Relaxed crystal structures

ScMoZn4 (F-43m), relaxed in r2SCAN:
{"group": "F-43m", "cell": {"a": 7.145}, "sites": [["Sc", "4a", 0, 0, 0], ["Mo", "4c", 0.25, 0.25, 0.25], ["Zn", "16e", 0.6242, 0.6242, 0.6242]]}

ScRh2Zn3 (P-3m1), relaxed in r2SCAN:
{"group": "P-3m1", "cell": {"a": 4.316, "c": 5.423}, "sites": [["Sc", "1a", 0, 0, 0], ["Rh", "2d", "1/3", "2/3", 0.186], ["Zn", "2d", "1/3", "2/3", 0.677], ["Zn", "1b", 0, 0, 0.5]]}

ScCo2Zn3 (Cmmm), relaxed in r2SCAN:
{"group": "Cmmm", "cell": {"a": 5.016, "b": 8.397, "c": 4.119}, "sites": [["Sc", "2a", 0, 0, 0], ["Co", "4i", 0, 0.3499, 0], ["Zn", "2c", 0.5, 0, 0.5], ["Zn", "4f", 0.25, 0.25, 0.5]]}

ScCo2Zn3 (P6/mmm), no spin, relaxed in r2SCAN:
{"group": "P6/mmm", "cell": {"a": 4.922, "c": 4.006}, "sites": [["Sc", "1a", 0, 0, 0], ["Co", "2c", "1/3", "2/3", 0], ["Zn", "3g", 0.5, 0, 0.5]]}

ScRhCu3Zn (R3m), relaxed in r2SCAN:
{"group": "R3m", "cell": {"a": 4.819, "c": 12.076}, "sites": [["Sc", "3a", 0, 0, 0], ["Rh", "3a", 0, 0, 0.2524], ["Zn", "3a", 0, 0, 0.6214], ["Cu", "9b", 0.1663, 0.8337, 0.4567]]}

ScCuZn2 (Fm-3m), relaxed in r2SCAN:
{"group": "Fm-3m", "cell": {"a": 6.198}, "sites": [["Sc", "4a", 0, 0, 0], ["Cu", "4b", 0.5, 0.5, 0.5], ["Zn", "8c", 0.25, 0.25, 0.25]]}

ScPtCu4 (F-43m), relaxed in r2SCAN:
{"group": "F-43m", "cell": {"a": 6.838}, "sites": [["Sc", "4a", 0, 0, 0], ["Pt", "4c", 0.25, 0.25, 0.25], ["Cu", "16e", 0.6246, 0.6246, 0.6246]]}
